Relaxed structures: amorphous SiO2/HfO2 with an oxide layer of 75% Ge and 25% Ho

Each slab has the added oxide between SiO2 below and HfO2 above. Learned potentials melted, quenched and relaxed it. DFT then relaxed only its middle, for up to 12 steps.

A slab (Ge6Hf24Ho2O111Si24), relaxed in r2SCAN:
167
Lattice="10.5 0 0 0 10.5 0 0 0 29" pbc="T T F"
O 7.008 1.477 5.201
O 7.602 4.289 5.234
O 7.91 9.407 5.286
O 3.692 1.853 5.401
O 3.615 4.779 5.502
O 8.846 6.849 5.459
O 2.352 7.379 5.577
O 5.194 10.15 5.605
O 0.074 8.82 5.81
Si 6.789 10.482 5.846
O 2.514 9.981 5.903
Si 7.038 2.917 5.971
Si 9.007 8.393 6.012
Si 7.943 5.652 6.106
Si 3.836 0.393 6.155
Si 3.943 3.288 6.156
Si 2.973 6.073 6.324
Si 1.629 8.667 6.298
O 6.534 6.389 6.419
O 5.534 3.272 6.512
O 8.116 2.613 7.137
O 1.665 5.462 7.075
O 4.109 6.675 7.33
O 2.869 3.189 7.385
O 8.678 5.124 7.471
O 6.96 10.434 7.466
O 8.649 8.45 7.611
O 0.127 3.354 7.689
Si 5.672 6.67 7.75
O 3.984 0.674 7.761
Si 1.584 4.051 7.853
O 1.655 8.47 7.924
Si 9.042 3.619 7.985
O 6.181 8.06 8.446
Si 7.398 9.168 8.386
O 5.913 5.393 8.718
Si 3.501 0.449 9.262
Si 2.218 9.022 9.331
O 1.871 0.148 9.398
O 1.86 4.381 9.44
O 8.729 3.245 9.499
O 3.834 9.343 9.539
O 7.753 9.572 9.899
O 4.03 1.629 10.177
Si 6.099 5.12 10.314
O 7.643 5.569 10.507
O 1.811 8.035 10.538
O 5.823 3.548 10.565
Si 1.045 4.218 10.799
Si 9.278 2.601 10.879
O 0.389 2.741 10.877
O 10.33 5.324 10.888
O 6.367 0.978 11.065
O 8.951 1.07 11.062
Si 5.244 2.139 11.136
Si 7.685 0.061 11.184
O 5.245 6.013 11.382
Si 8.817 5.207 11.515
O 8.647 3.644 11.982
O 1.921 4.387 12.166
Ge 2.21 8.129 12.235
O 4.683 2.284 12.61
O 7.848 9.823 12.605
O 8.706 6.298 12.701
O 3.181 6.801 12.762
O 3.07 9.581 12.805
Si 4.783 6.363 12.918
O 0.589 8.359 12.857
Ge 9.978 7.168 13.495
Si 1.205 4.511 13.619
O 0.144 3.301 13.829
O 5.526 7.472 13.83
O 2.097 1.546 13.906
O 4.963 5.058 13.906
O 0.608 5.943 13.938
O 9.985 0.73 13.966
Ge 2.925 0.003 14.237
Si 0.52 1.841 14.403
Ho 4.138 3.117 14.378
Hf 8.581 9.937 14.452
O 9.148 8.06 14.699
O 2.297 4.282 14.789
O 4.433 0.55 14.971
O 6.847 10.25 15.379
O 5.955 2.388 15.559
Ho 5.816 6.496 15.688
O 2.099 9.983 15.702
Si 5.754 0.745 15.902
O 0.631 1.89 16.044
O 7.461 4.949 16.132
O 8.466 2.217 16.455
O 0.063 5.323 16.477
O 4.044 5.466 16.545
O 3.157 2.277 16.606
Ge 7.134 3.289 16.552
O 9.241 10.031 16.562
Hf 1.932 4.745 16.727
Ge 2.007 0.852 16.837
O 7.741 7.381 16.942
Hf 8.961 5.748 17.488
Ge 8.792 8.707 17.502
O 5.702 0.741 17.583
O 2.068 6.608 17.798
Hf 9.828 2.135 17.953
O 6.139 3.498 18.038
O 5.347 7.363 17.958
O 0.691 0.554 18.072
O 0.955 3.504 18.078
O 9.945 7.514 18.187
O 3.116 0.361 18.287
Hf 4.175 2.213 18.447
O 8.852 3.905 18.378
O 3.357 4.079 18.487
Hf 3.943 6.027 18.509
O 7.821 9.174 18.942
O 8.096 1.744 19.282
O 7.764 5.792 19.328
Hf 6.656 0.328 19.475
Hf 1.029 7.138 19.494
Hf 6.539 7.416 19.508
Hf 7.341 3.772 19.691
Hf 1.664 0.479 19.822
Hf 1.748 3.93 19.887
O 5.559 2.034 20.031
O 2.815 2.173 19.964
O 0.054 5.482 20.035
O 5.337 5.727 20.038
O 0.247 2.064 20.077
O 2.523 5.83 20.075
O 0.901 9.092 20.078
O 5.564 9.183 20.091
O 3.674 0.369 21.673
O 8.923 0.352 21.672
O 3.674 3.863 21.666
O 8.924 3.853 21.667
O 3.673 7.371 21.67
O 8.924 7.356 21.671
O 0.953 0.362 21.869
O 6.203 0.36 21.866
O 0.953 3.86 21.868
O 6.203 3.86 21.862
O 0.951 7.365 21.87
O 6.203 7.363 21.864
Hf 5.091 5.612 22.148
Hf 5.088 2.111 22.151
Hf 10.339 2.109 22.154
Hf 10.341 5.609 22.153
Hf 5.086 9.112 22.155
Hf 10.337 9.112 22.157
Hf 2.424 0.365 23.26
Hf 7.672 0.355 23.257
Hf 2.428 3.862 23.255
Hf 7.676 3.855 23.252
Hf 2.425 7.365 23.257
Hf 7.674 7.356 23.255
O 3.721 2.118 23.628
O 8.968 2.104 23.625
O 3.724 5.615 23.621
O 8.973 5.599 23.625
O 3.719 9.116 23.63
O 8.968 9.101 23.631
O 1.278 2.114 23.684
O 6.527 2.108 23.679
O 1.283 5.614 23.679
O 6.53 5.609 23.676
O 1.276 9.117 23.686
O 6.526 9.108 23.683

A slab (Ge6Hf24Ho2O111Si24), relaxed in r2SCAN:
167
Lattice="10.5 0 0 0 10.5 0 0 0 29" pbc="T T F"
O 0.666 5.363 5.107
O 9.705 2.914 5.189
O 4.953 0.424 5.547
O 2.442 7.147 5.476
O 10.183 0.298 5.615
O 7.594 1.298 5.627
O 0.193 8.203 5.713
O 2.316 9.972 5.713
Si 10.303 4.247 5.922
Si 0.956 6.766 5.93
Si 9.18 1.547 5.965
O 4.221 5.457 5.955
O 5.508 2.968 6.082
Si 6.073 1.426 6.229
O 6.653 5.391 6.22
O 4.506 8.368 6.175
Si 0.749 9.684 6.179
Si 3.874 9.891 6.25
O 9.153 5.271 6.381
Si 3.725 6.947 6.412
Si 5.353 4.503 6.599
O 0.578 3.699 7.243
Si 7.882 5.614 7.225
O 0.909 6.389 7.529
O 9.308 1.839 7.564
O 6.154 0.969 7.795
O 0.769 9.697 7.812
O 3.804 10.355 7.814
O 7.91 7.113 7.876
O 3.369 6.848 8.008
O 5.13 4.514 8.22
Si 10.492 2.656 8.339
O 7.689 4.542 8.447
O 1.204 1.643 8.717
Si 2.011 6.292 8.715
Si 4.909 0.551 8.764
Si 0.914 0.099 9.13
Si 6.318 4.763 9.303
O 2.238 4.843 9.454
Si 7.753 7.159 9.497
O 4.199 1.721 9.684
O 9.915 3.338 9.677
O 6.39 6.307 9.819
O 1.572 7.295 9.91
O 10.059 0.089 10.051
O 9.09 6.438 10.098
O 2.086 10.069 10.095
O 5.391 10.268 10.149
O 7.636 8.574 10.255
O 6.299 3.816 10.574
Si 2.47 4.457 11.038
Si 4.657 0.929 11.082
Si 10.105 3.387 11.286
O 3.803 3.668 11.416
Si 1.715 7.139 11.52
Si 9.869 0.395 11.638
O 1.202 3.58 11.56
Si 9.348 6.238 11.691
Si 2.187 10.01 11.711
Si 5.355 3.497 11.841
O 2.63 5.859 11.836
O 9.575 1.977 11.919
O 9.3 4.634 11.944
Si 7.734 8.651 11.887
O 5.545 1.886 12.045
O 3.509 0.359 12.076
O 0.265 6.848 12.155
O 2.309 8.478 12.167
O 8.729 9.908 12.222
O 0.837 0.174 12.358
O 8.276 7.2 12.43
O 6.271 8.743 12.545
O 5.768 4.418 13.084
Ge 5.637 9.097 14.121
O 6.377 0.159 14.28
O 3.998 8.847 14.424
Ge 5.152 4.641 14.723
O 3.954 5.862 14.838
O 7.398 2.551 14.927
O 4.598 2.814 14.876
O 10.134 3.821 15.099
Ge 6.018 1.596 15.164
O 0.237 9.884 15.155
Ho 0.646 1.435 15.29
O 6.086 7.972 15.515
O 8.929 7.606 15.628
O 2.151 3.332 15.79
Hf 0.36 8.124 15.941
O 6.311 4.835 15.969
O 1.138 6.176 15.952
Hf 3.902 7.523 16.057
O 2.578 0.899 16.215
Ge 0.877 4.498 16.2
Hf 8.578 3.302 16.331
Ge 3.596 2.333 16.417
O 2.286 8.556 16.439
O 9.431 1.581 16.536
Ge 7.505 7.675 16.548
O 5.157 1.116 16.597
O 4.317 6.332 17.648
O 4.237 3.416 17.68
O 0.06 3.934 17.671
O 7.387 6.389 17.705
O 4.279 8.914 17.841
O 7.484 8.913 17.822
O 0.243 8.71 17.856
O 7.465 3.659 17.967
Hf 2.265 10.077 17.98
Hf 5.851 5.061 18.12
O 7.341 0.95 18.15
Ho 9.293 10.488 18.216
O 0.896 0.999 18.382
Hf 5.637 10.488 18.529
O 3.672 0.858 18.688
Hf 0.293 2.793 19.47
O 2.245 6.645 19.492
O 9.35 6.585 19.537
Hf 4.049 7.567 19.466
Hf 7.54 2.439 19.6
Hf 4.042 2.609 19.611
Hf 0.516 7.607 19.625
Hf 7.668 7.612 19.585
O 5.827 6.523 19.678
O 9.277 1.43 19.756
O 2.232 9.182 19.837
O 5.641 3.93 19.892
O 5.723 1.406 19.962
O 2.205 3.44 19.951
O 5.747 9.101 20.002
O 9.163 9.099 20.015
O 9.187 3.85 20.077
O 0.475 7.953 21.644
O 7.469 7.953 21.648
O 0.467 2.702 21.662
O 3.97 2.7 21.657
O 7.468 2.704 21.657
O 3.97 7.951 21.655
O 0.475 5.228 21.846
O 3.972 5.227 21.847
O 7.473 5.231 21.845
O 0.473 10.482 21.841
O 7.471 10.481 21.848
O 3.974 10.479 21.853
Hf 2.223 4.112 22.14
Hf 5.722 4.114 22.136
Hf 9.221 4.116 22.141
Hf 2.222 9.365 22.133
Hf 5.723 9.365 22.138
Hf 9.222 9.368 22.127
Hf 0.471 1.447 23.242
Hf 3.973 1.45 23.242
Hf 7.472 1.452 23.241
Hf 0.475 6.704 23.23
Hf 3.974 6.698 23.237
Hf 7.473 6.703 23.233
O 2.222 2.744 23.616
O 5.72 2.745 23.611
O 9.216 2.748 23.618
O 2.217 7.996 23.607
O 5.726 7.993 23.61
O 9.223 7.999 23.597
O 2.219 0.302 23.661
O 5.725 0.302 23.669
O 9.224 0.304 23.658
O 2.225 5.554 23.662
O 5.723 5.552 23.661
O 9.224 5.559 23.66

A slab (Ge6Hf24Ho2O111Si24), relaxed in r2SCAN:
167
Lattice="10.5 0 0 0 10.5 0 0 0 30" pbc="T T F"
O 9.567 7.525 5.514
O 6.724 8.22 5.492
O 1.742 6.793 5.97
O 4.538 7.1 6.013
Si 8.147 7.855 6.282
Si 5.357 8.448 6.431
Si 0.199 6.823 6.492
O 7.968 3.675 6.662
O 10.166 5.298 6.742
Si 3.17 6.574 6.742
O 4.016 9.436 6.773
O 5.403 3.307 6.942
O 6.979 1.038 6.955
O 3.407 5.007 6.994
O 7.877 6.436 7.127
O 8.493 9.266 7.064
Si 6.842 2.643 7.29
Si 8.683 5.002 7.348
O 6.141 8.973 7.788
Si 7.304 10.127 7.775
Si 4.506 4.257 7.909
O 0.11 7.643 7.894
O 3.148 7.397 8.147
Si 3.329 9.028 8.221
O 1.824 9.548 8.471
O 5.345 5.358 8.823
O 6.963 2.756 8.9
O 3.683 3.305 8.92
O 8.854 4.557 8.921
Si 0.592 8.653 9.058
O 7.638 0.006 9.302
O 9.391 1.949 9.548
O 4.172 9.455 9.537
O 10.077 9.801 9.541
Si 9.046 0.368 10.039
Si 8.011 2.718 10.127
O 6.441 8.28 10.185
Si 9.111 5.146 10.4
Si 4.969 5.795 10.398
O 0.938 7.784 10.393
O 8.671 6.698 10.536
Si 3.791 3.197 10.575
O 4.123 7.149 10.562
Si 4.902 8.556 10.615
O 8.117 4.06 11.042
O 0.057 4.845 11.024
O 3.988 4.723 11.063
Si 7.298 7.313 11.153
O 5.035 2.431 11.27
O 2.496 2.583 11.314
O 6.302 6.032 11.313
O 7.452 1.802 11.375
O 9.03 10.481 11.59
Si 0.889 7.832 12.017
O 4.832 9.115 12.12
O 7.598 8.266 12.409
Ge 6.315 2.53 12.476
O 1.939 8.982 12.485
Si 0.332 4.978 12.641
O 1.167 6.375 12.677
O 10.043 8.346 12.707
Si 8.786 9.363 12.716
Si 2.192 2.494 12.918
O 1.518 1.038 13.156
O 1.195 3.739 13.228
O 6.777 4.032 13.244
O 9.377 5.004 13.371
Si 4.506 8.746 13.643
Si 1.905 10.065 13.681
O 6.009 1.56 13.927
O 3.509 2.599 13.887
O 3.723 7.332 13.907
Si 7.936 4.764 14.135
O 3.527 9.986 14.149
O 8.544 10.144 14.054
O 7.365 6.285 14.382
O 5.833 8.733 14.548
Ge 4.672 1.893 15.032
O 1.298 9.737 15.127
Ge 6.871 7.595 15.348
O 1.378 6.311 15.44
Ge 3.052 6.771 15.422
O 8.12 3.983 15.503
Ho 8.28 0.315 15.983
O 4.749 0.412 16.05
O 2.231 1.693 16.224
O 7.999 8.611 16.246
O 3.899 5.512 16.26
O 9.807 1.783 16.439
Hf 2.9 10.07 16.432
O 4.717 2.829 16.529
O 3.375 8.07 16.654
O 6.152 7.149 16.896
O 0.12 4.348 17.001
O 7.136 1.787 17.086
Ge 0.696 5.982 17.052
Ge 0.801 1.486 17.2
Hf 8.711 3.48 17.352
Ho 2.991 3.685 17.529
O 10.463 7.449 17.548
O 1.03 10.297 17.804
Hf 5.42 1.341 18.026
Hf 4.545 6.601 18.042
O 2.104 5.71 18.22
Hf 7.344 8.444 18.212
O 3.446 0.27 18.252
O 8.318 5.175 18.291
O 8.62 10.124 18.348
O 5.808 9.791 18.448
O 4.883 4.725 18.535
O 1.34 2.361 18.628
Hf 10.396 8.941 18.952
O 9.042 2.464 19.106
O 3.812 2.443 19.378
O 6.11 7.353 19.381
O 8.744 7.771 19.548
O 3.669 7.508 19.645
O 6.348 2.123 19.67
Hf 2.415 1.024 19.773
Hf 8.474 0.916 20.059
Hf 8.66 5.836 20.082
O 1.132 8.062 20.083
Hf 5.26 3.785 20.243
Hf 1.961 6.309 20.224
Hf 5.152 8.928 20.288
O 10.316 0.006 20.445
O 0.052 5.34 20.546
O 6.956 4.844 20.696
O 3.457 4.884 20.726
O 6.932 9.996 20.704
O 3.575 10.152 20.708
O 1.725 1.126 22.309
O 5.237 1.127 22.306
O 8.73 1.133 22.306
O 1.734 6.375 22.302
O 5.229 6.378 22.304
O 8.729 6.38 22.301
O 1.731 3.846 22.497
O 5.23 3.848 22.494
O 8.73 3.853 22.502
O 1.728 9.098 22.499
O 5.23 9.1 22.503
O 8.729 9.103 22.498
Hf 3.48 4.964 22.785
Hf 6.979 4.966 22.784
Hf 10.482 4.965 22.784
Hf 3.479 10.212 22.789
Hf 6.98 10.218 22.791
Hf 10.479 10.218 22.79
Hf 1.729 2.379 23.892
Hf 5.231 2.381 23.889
Hf 8.73 2.38 23.893
Hf 1.728 7.626 23.887
Hf 5.229 7.627 23.89
Hf 8.729 7.63 23.886
O 3.482 1.083 24.259
O 6.984 1.085 24.267
O 10.477 1.085 24.267
O 3.481 3.525 24.315
O 6.977 3.528 24.313
O 10.481 3.527 24.316
O 3.48 6.331 24.259
O 6.979 6.335 24.258
O 10.482 6.334 24.256
O 3.476 8.774 24.318
O 6.98 8.776 24.316
O 10.478 8.775 24.314

A slab (Ge6Hf24Ho2O111Si24), relaxed in r2SCAN:
167
Lattice="10.5 0 0 0 10.5 0 0 0 29" pbc="T T F"
O 8.241 4.316 5.163
O 5.349 4.508 5.295
O 0.232 5.026 5.282
O 10.277 2.437 5.684
O 2.716 5.594 5.696
O 0.695 7.567 5.753
Si 9.689 3.949 5.868
O 0.072 10.287 5.931
Si 6.854 4.629 5.978
O 8.18 1.117 6.125
Si 1.188 6.043 6.1
O 2.595 9.152 6.112
Si 3.985 4.705 6.221
O 5.634 1.477 6.345
Si 0.996 9.025 6.419
Si 9.772 1.103 6.483
O 3.477 3.138 6.46
O 6.851 6.189 6.487
O 5.046 8.304 6.924
Si 7.044 1.832 7.04
O 6.988 3.467 7.129
Si 4.295 1.884 7.157
Si 3.743 9.258 7.261
Si 5.669 6.847 7.427
O 3.729 0.395 7.474
O 9.613 4.097 7.496
O 4.532 5.652 7.472
O 0.929 5.877 7.711
O 0.747 9.041 8.03
O 9.845 1.242 8.134
O 7.288 1.22 8.536
O 4.702 2.615 8.541
Si 10.188 5.199 8.534
O 3.22 8.6 8.654
O 8.946 6.193 8.819
O 6.398 7.083 8.852
Si 8.711 1.462 9.303
Si 1.742 8.502 9.258
Si 3.683 2.939 9.823
O 3.082 4.467 9.799
O 0.471 4.647 9.807
Si 7.634 6.497 9.755
O 1.684 7.007 9.935
O 2.424 1.855 9.957
O 8.71 2.868 10.159
Si 1.828 5.405 10.334
O 1.647 9.736 10.275
O 8.963 0.292 10.382
O 7.284 5.078 10.481
O 7.973 7.6 10.893
Si 1.992 0.631 10.96
O 4.573 2.628 11.134
Si 8.218 3.994 11.261
O 0.632 0.917 11.815
Si 9.63 0.279 11.852
O 3.33 0.42 11.949
O 1.748 5.243 11.936
O 9.413 4.843 11.961
Si 4.507 1.559 12.346
Si 8.188 8.176 12.389
O 9.478 9.24 12.38
O 7.374 3.313 12.47
O 3.933 7.613 12.543
O 6.03 1.105 12.645
O 1.464 8.518 12.669
O 8.746 1.144 12.882
Ge 0.352 4.933 12.938
O 6.929 9.1 12.855
O 4.375 4.963 13.124
Si 7.354 1.874 13.222
Ge 2.953 8.963 13.327
O 8.594 7.158 13.547
Si 4.289 6.494 13.647
O 3.924 2.253 13.674
O 0.492 3.336 13.656
O 5.804 6.951 14.148
O 4.418 9.683 14.052
Ge 5.879 8.76 14.196
O 0.543 6.047 14.26
Ge 4.182 3.792 14.408
Ho 0.06 8.177 14.371
O 7.256 1.965 14.834
O 1.94 9.708 14.758
O 3.285 6.653 14.903
Si 1.127 3.206 15.134
O 2.592 3.992 15.167
O 1.142 1.689 15.583
O 5.308 4.192 15.627
Ho 7.608 6.511 15.648
O 6.408 8.854 15.849
Ge 2.275 0.375 15.997
O 9.105 7.997 16.026
O 3.87 1.017 16.148
Hf 1.84 5.916 16.138
O 0.456 4.241 16.186
O 8.12 4.396 16.278
Ge 7.587 2.739 16.37
O 1.079 7.681 16.358
O 5.873 6.489 17.092
O 9.041 2.284 17.294
O 6.23 2.559 17.447
O 1.487 0.007 17.531
Hf 4.963 4.617 17.636
O 3.286 5.864 17.634
Hf 5.499 8.419 17.64
O 8.662 6.255 17.789
Hf 10.08 7.786 17.807
Hf 4.82 1.121 17.882
Hf 9.709 4.354 17.923
O 3.898 9.571 17.851
O 3.737 2.932 17.992
O 9.371 9.73 18.029
O 0.712 5.827 18.184
O 6.397 10.308 18.222
Hf 10.286 1.037 18.451
O 0.637 3.007 18.629
O 1.202 8.162 19.146
O 6.07 4.856 19.213
O 6.557 7.986 19.26
Hf 2.353 6.38 19.432
Hf 2.465 9.684 19.351
Hf 7.904 9.652 19.448
Hf 2.409 2.661 19.494
Hf 7.519 6.139 19.497
O 3.815 0.991 19.727
O 1.249 0.841 19.831
O 8.969 4.627 19.782
O 8.926 0.876 19.901
O 3.154 4.526 19.933
O 3.639 7.897 19.866
O 8.993 7.905 19.858
O 2.487 2.718 21.543
O 7.736 2.712 21.544
O 2.486 6.213 21.543
O 7.735 6.215 21.543
O 2.485 9.712 21.542
O 7.735 9.714 21.544
O 5.015 2.713 21.741
O 10.266 2.713 21.739
O 5.015 6.215 21.738
O 10.264 6.209 21.74
O 5.016 9.714 21.74
O 10.262 9.712 21.74
Hf 3.903 0.963 22.024
Hf 9.151 0.963 22.026
Hf 3.901 4.464 22.026
Hf 9.151 4.46 22.026
Hf 3.901 7.964 22.025
Hf 9.15 7.96 22.025
Hf 1.239 2.712 23.129
Hf 6.488 2.713 23.13
Hf 1.238 6.21 23.129
Hf 6.487 6.213 23.128
Hf 1.237 9.711 23.127
Hf 6.489 9.713 23.131
O 2.535 0.964 23.495
O 7.786 0.966 23.501
O 2.535 4.466 23.502
O 7.782 4.464 23.498
O 0.094 7.961 23.55
O 2.536 7.963 23.5
O 7.786 7.963 23.502
O 0.094 0.963 23.552
O 5.343 0.962 23.555
O 0.092 4.461 23.556
O 5.341 4.465 23.553
O 5.344 7.965 23.552

A slab (Ge6Hf24Ho2O111Si24), relaxed in r2SCAN:
167
Lattice="10.5 0 0 0 10.5 0 0 0 29" pbc="T T F"
O 6.974 1.133 5.165
O 4.211 0.313 5.346
O 1.548 0.157 5.389
O 9.504 0.503 5.355
O 8.792 3.213 5.355
Si 8.408 1.641 5.754
O 10.424 8.464 5.883
Si 5.689 0.572 6.016
O 9.564 5.928 6.003
Si 0.152 10.073 6.049
Si 2.854 0.858 6.061
O 3.076 2.492 6.136
Si 8.686 4.574 6.3
O 7.142 5.053 6.282
O 6.045 9.573 6.51
Si 9.586 7.378 6.78
O 4.683 4.481 6.899
O 8.088 7.968 6.88
O 5.433 1.809 7.052
Si 4.251 2.934 7.198
Si 5.97 5.375 7.346
O 8.391 1.663 7.389
O 5.741 6.997 7.425
Si 6.633 8.383 7.423
O 2.651 0.529 7.672
O 0.504 2.255 7.727
O 0.215 10.229 7.684
O 9.149 4.119 7.794
Si 9.465 2.589 8.191
Si 1.196 0.878 8.306
O 10.138 7.206 8.314
O 3.826 2.789 8.738
O 6.43 4.784 8.781
O 6.766 9.087 8.865
O 2.134 6.759 9.35
O 4.884 0.253 9.58
Si 0.575 7.179 9.61
O 9.354 2.431 9.794
O 4.796 6.743 9.802
O 1.469 0.557 9.863
Si 4.451 1.809 9.864
Si 5.981 5.622 10.15
Si 6.19 9.918 10.131
O 5.858 2.52 10.218
O 0.52 8.683 10.179
Si 3.343 7.16 10.388
O 3.076 8.777 10.625
Si 1.693 9.655 10.699
O 0.064 6.197 10.786
O 7.137 0.511 10.949
O 7.274 6.097 10.924
O 3.494 1.794 11.185
O 5.211 4.703 11.294
O 5.929 8.887 11.338
Si 9.354 2.623 11.395
Si 6.577 1.931 11.527
O 3.189 6.302 11.773
O 10.061 3.961 11.913
O 7.82 2.888 11.959
O 9.936 1.31 12.071
Si 10.385 5.507 12.212
O 1.37 10.034 12.231
Si 4.147 5.178 12.48
O 9.318 9.271 12.604
Si 3.878 2.269 12.694
O 5.516 2.067 12.768
Si 10.419 10.46 12.816
O 3.388 3.797 12.879
Ho 7.105 5.329 12.939
Si 6.125 8.819 12.942
O 9.194 6.26 13.067
O 1.08 5.484 13.292
O 7.205 7.632 13.348
O 4.643 8.336 13.378
O 5.138 5.625 13.648
Ge 8.97 7.977 13.745
O 3.134 1.395 13.824
O 6.477 10.101 13.818
O 0.095 0.265 14.382
O 0.189 7.947 14.541
Ge 1.22 6.521 14.677
O 2.951 6.636 14.727
Ge 3.889 8.04 14.876
O 2.749 9.343 15.11
O 7.508 4.995 15.21
Ge 3.053 0.54 15.318
O 8.504 8.71 15.369
Ho 6.662 9.975 15.913
Hf 10.001 9.943 16.024
O 4.577 0.72 16.212
O 8.441 0.716 16.213
O 1.004 5.938 16.272
O 5.046 7.926 16.252
O 1.753 0.924 16.413
O 4.929 3.663 16.361
Ge 6.391 4.581 16.386
Hf 4.959 2.111 17.691
O 7.006 3.391 17.703
O 6.278 5.983 17.703
O 10.189 8.417 17.686
O 2.925 8.271 17.798
O 7.072 8.705 17.793
O 10.164 0.479 17.904
O 6.565 0.837 17.933
O 10.108 3.034 17.883
O 3.372 5.855 17.91
Ge 4.578 7.165 17.86
O 3.049 2.798 18.022
Hf 1.334 6.792 18.004
Hf 8.445 1.674 18.108
O 9.916 5.934 18.13
Hf 1.262 1.833 18.163
Hf 8.278 7.037 18.248
O 4.602 0.155 19.218
Hf 6.516 9.787 19.346
O 1.544 0.196 19.404
Hf 3.197 4.347 19.417
Hf 10.014 4.36 19.422
Hf 3.073 9.428 19.417
Hf 10.17 9.536 19.41
Hf 6.502 4.418 19.522
O 1.411 5.354 19.452
O 4.96 8.071 19.451
O 8.373 0.194 19.58
O 5.023 2.857 19.687
O 8.146 5.536 19.657
O 1.28 2.91 19.915
O 8.373 2.922 19.865
O 4.846 5.375 19.921
O 1.283 8.122 19.856
O 8.522 8.134 19.867
O 3.115 3.992 21.506
O 6.626 3.99 21.509
O 10.123 3.992 21.509
O 3.119 9.24 21.501
O 6.627 9.24 21.503
O 10.122 9.241 21.502
O 3.117 1.463 21.701
O 6.623 1.463 21.698
O 10.12 1.464 21.704
O 3.121 6.712 21.702
O 6.619 6.711 21.698
O 10.118 6.711 21.702
Hf 1.369 2.579 21.993
Hf 4.87 2.577 21.985
Hf 8.371 2.581 21.991
Hf 1.369 7.826 21.983
Hf 4.871 7.827 21.986
Hf 8.37 7.829 21.984
Hf 3.118 5.241 23.093
Hf 6.62 5.243 23.092
Hf 10.119 5.241 23.095
Hf 3.119 10.488 23.088
Hf 6.622 10.492 23.088
Hf 10.119 10.489 23.089
O 1.369 1.134 23.519
O 4.87 1.136 23.511
O 8.369 1.138 23.518
O 1.371 3.945 23.469
O 4.867 3.946 23.457
O 8.375 3.946 23.468
O 1.368 6.388 23.516
O 4.871 6.388 23.519
O 8.366 6.39 23.516
O 1.372 9.192 23.458
O 4.871 9.195 23.457
O 8.373 9.195 23.459
